Relaxed surfaces of GdNiO3 (Pnma)

Miller indices refer to the conventional cell with roughly a = 5.5 Å, b = 7.5 Å, c = 5.2 Å. A slab's termination, or an adsorbate's site, needn't be the most stable one. Unless it was free, the lattice is the bulk crystal's, which may come from another functional.

A (010) slab (8 Gd, 8 Ni and 24 O atoms, net moment 64.3 μB), relaxed in RPBE with the first 20 atoms held:
40
Lattice="5.3241 0 0 0 5.6348 0 0 0 29.0361" pbc="T T F"
O 1.011 1.52 6.562
O 1.651 4.337 6.562
Ni 2.454 2.624 6.872
Ni 0.208 5.441 6.872
O 3.709 1.246 7.212
O 4.278 4.063 7.212
Gd 5.167 2.445 8.6
Gd 2.819 5.263 8.6
O 0.521 0.159 8.78
O 2.142 2.977 8.78
O 3.721 1.116 10.235
O 4.265 3.933 10.235
Ni 0 0 10.609
Ni 2.662 2.817 10.609
O 1.059 1.702 10.984
O 1.603 4.519 10.984
Gd 2.566 0.398 12.507
O 3.178 2.663 12.507
Gd 0.096 3.216 12.507
O 4.808 5.48 12.507
O 1.048 1.719 14.056
O 1.614 4.537 14.056
Ni 2.657 2.815 14.41
Ni 0.005 5.632 14.41
O 3.725 1.109 14.81
O 4.261 3.927 14.81
O 0.524 0.152 16.324
Gd 5.24 2.395 16.265
O 2.138 2.97 16.324
Gd 2.746 5.213 16.265
O 3.687 1.056 17.921
O 4.299 3.874 17.921
Ni 2.629 2.815 18.263
Ni 0.033 5.632 18.263
O 1.039 1.702 18.671
O 1.623 4.519 18.671
Gd 2.776 0.42 19.898
Gd 5.21 3.238 19.898
O 3.09 2.618 20.336
O 4.896 5.436 20.336

A (010) slab (8 Gd, 8 Ni and 24 O atoms, net moment 64.3 μB), relaxed in RPBE with the first 20 atoms held:
40
Lattice="5.3241 0 0 0 5.6348 0 0 0 29.0361" pbc="T T F"
O 3.093 2.634 6.187
O 4.893 5.451 6.187
Gd 2.78 0.443 6.628
Gd 5.206 3.261 6.628
O 1.026 1.727 7.873
O 1.636 4.544 7.873
Ni 0.037 0.015 8.274
Ni 2.625 2.832 8.274
O 3.686 1.08 8.613
O 4.301 3.898 8.613
O 0.516 0.155 10.235
Gd 5.228 2.419 10.235
O 2.146 2.972 10.235
Gd 2.758 5.236 10.235
O 3.721 1.116 11.758
O 4.265 3.933 11.758
Ni 0 0 12.132
Ni 2.662 2.817 12.132
O 1.059 1.702 12.507
O 1.603 4.519 12.507
O 3.182 2.664 14.027
O 4.804 5.481 14.027
Gd 2.562 0.39 14.052
Gd 0.1 3.208 14.052
O 1.082 1.671 15.512
O 1.58 4.488 15.512
Ni 0 0.009 15.922
Ni 2.662 2.826 15.922
O 3.725 1.138 16.301
O 4.261 3.956 16.301
O 0.526 0.173 17.748
O 2.136 2.991 17.748
Gd 5.166 2.461 17.945
Gd 2.821 5.279 17.945
O 3.717 1.255 19.326
O 4.27 4.072 19.326
Ni 2.46 2.644 19.662
Ni 0.202 5.462 19.662
O 1.015 1.537 19.969
O 1.647 4.355 19.969

A (010) slab with Cl added as an adsorbate (1 Cl, 16 Gd, 16 Ni and 48 O atoms, net moment 125.9 μB), relaxed in RPBE with the first 40 atoms held:
81
Lattice="5.3241 5.6348 0 -5.3241 5.6348 0 0 0 29.0361" pbc="T T F"
O 1.011 1.52 6.562
O -3.673 4.337 6.562
O 1.651 4.337 6.562
O 1.011 7.155 6.562
Ni 2.454 2.624 6.872
Ni -5.116 5.441 6.872
Ni 0.208 5.441 6.872
Ni 2.454 8.259 6.872
O -1.047 4.063 7.212
O -1.616 6.881 7.212
O 3.709 6.881 7.212
O -1.047 9.698 7.212
Gd -0.157 2.445 8.6
Gd -2.505 5.263 8.6
Gd 2.819 5.263 8.6
Gd -0.157 8.08 8.6
O 2.142 2.977 8.78
O -4.804 5.794 8.78
O 0.521 5.794 8.78
O 2.142 8.612 8.78
O -1.059 3.933 10.235
O -1.603 6.751 10.235
O 3.721 6.751 10.235
O -1.059 9.568 10.235
Ni 0 0 10.609
Ni -2.662 2.817 10.609
Ni 2.662 2.817 10.609
Ni 0 5.635 10.609
O 1.059 1.702 10.984
O -3.721 4.519 10.984
O 1.603 4.519 10.984
O 1.059 7.336 10.984
O -2.146 2.663 12.507
Gd 0.096 3.216 12.507
O -0.516 5.48 12.507
O 4.808 5.48 12.507
Gd -2.758 6.033 12.507
Gd 2.566 6.033 12.507
O -2.146 8.297 12.507
Gd 0.096 8.851 12.507
O 1.052 1.72 14.065
O -3.717 4.537 14.061
O 1.614 4.531 14.064
O 1.043 7.332 14.057
Ni -2.667 2.826 14.424
Ni -5.32 5.638 14.419
Ni 0.004 5.647 14.417
Ni -2.656 8.45 14.415
O -1.052 3.964 14.809
O -1.6 6.755 14.801
O 3.732 6.764 14.809
O -1.056 9.572 14.809
Gd -0.072 2.428 16.251
O 2.177 2.949 16.347
Gd 2.753 5.211 16.26
Gd -2.577 5.257 16.301
O 0.52 5.798 16.337
Gd -0.103 8.05 16.314
O -4.796 5.821 16.369
O 2.108 8.657 16.379
O -1.064 3.859 17.891
O -1.606 6.714 17.9
O 3.684 6.7 17.851
O -1.011 9.549 17.907
Ni 0.005 0.06 18.228
Ni 0.024 5.657 18.24
Ni 2.605 8.489 18.223
Ni -2.619 8.461 18.274
O 1.618 4.517 18.594
O 1.025 7.438 18.649
O 1.102 1.751 18.686
O -3.72 4.651 18.676
Gd 2.64 6.08 19.845
Gd -0.135 3.223 19.864
O -2.281 2.668 20.11
O 4.78 5.616 20.092
Gd -2.512 6.102 20.05
Gd 0.072 9.076 20.051
O -0.341 5.449 20.233
O -2.096 8.325 20.248
Cl -3.709 4.726 22.226

A (010) slab (16 Gd, 16 Ni and 48 O atoms, net moment 128.7 μB), relaxed in RPBE with the first 40 atoms held:
80
Lattice="5.3241 5.6348 0 -5.3241 5.6348 0 0 0 29.0361" pbc="T T F"
O 1.011 1.52 6.562
O -3.673 4.337 6.562
O 1.651 4.337 6.562
O 1.011 7.155 6.562
Ni 2.454 2.624 6.872
Ni -5.116 5.441 6.872
Ni 0.208 5.441 6.872
Ni 2.454 8.259 6.872
O -1.047 4.063 7.212
O -1.616 6.881 7.212
O 3.709 6.881 7.212
O -1.047 9.698 7.212
Gd -0.157 2.445 8.6
Gd -2.505 5.263 8.6
Gd 2.819 5.263 8.6
Gd -0.157 8.08 8.6
O 2.142 2.977 8.78
O -4.804 5.794 8.78
O 0.521 5.794 8.78
O 2.142 8.612 8.78
O -1.059 3.933 10.235
O -1.603 6.751 10.235
O 3.721 6.751 10.235
O -1.059 9.568 10.235
Ni 0 0 10.609
Ni -2.662 2.817 10.609
Ni 2.662 2.817 10.609
Ni 0 5.635 10.609
O 1.059 1.702 10.984
O -3.721 4.519 10.984
O 1.603 4.519 10.984
O 1.059 7.336 10.984
O -2.146 2.663 12.507
Gd 0.096 3.216 12.507
O -0.516 5.48 12.507
O 4.808 5.48 12.507
Gd -2.758 6.033 12.507
Gd 2.566 6.033 12.507
O -2.146 8.297 12.507
Gd 0.096 8.851 12.507
O 1.05 1.722 14.055
O -3.711 4.539 14.056
O 1.612 4.54 14.055
O 1.05 7.358 14.056
Ni 2.657 2.814 14.41
Ni -5.319 5.632 14.41
Ni 0.005 5.633 14.41
Ni 2.657 8.45 14.41
O -1.065 3.925 14.81
O -1.597 6.742 14.811
O 3.727 6.742 14.81
O -1.066 9.559 14.811
Gd -0.084 2.395 16.264
O 2.138 2.97 16.323
Gd -2.577 5.214 16.265
Gd 2.746 5.213 16.264
O -4.8 5.788 16.321
O 0.524 5.788 16.324
Gd -0.084 8.031 16.265
O 2.138 8.606 16.323
O -1.027 3.876 17.918
O -1.636 6.693 17.919
O 3.688 6.693 17.918
O -1.026 9.511 17.919
Ni 2.629 2.818 18.26
Ni -5.29 5.635 18.26
Ni 0.033 5.636 18.26
Ni 2.628 8.454 18.26
O 1.04 1.708 18.668
O -3.7 4.526 18.668
O 1.623 4.526 18.667
O 1.039 7.344 18.668
Gd -0.116 3.243 19.894
Gd -2.546 6.061 19.896
Gd 2.777 6.06 19.894
Gd -0.114 8.879 19.896
O -2.235 2.625 20.332
O -0.427 5.441 20.333
O 4.896 5.442 20.332
O -2.234 8.259 20.333
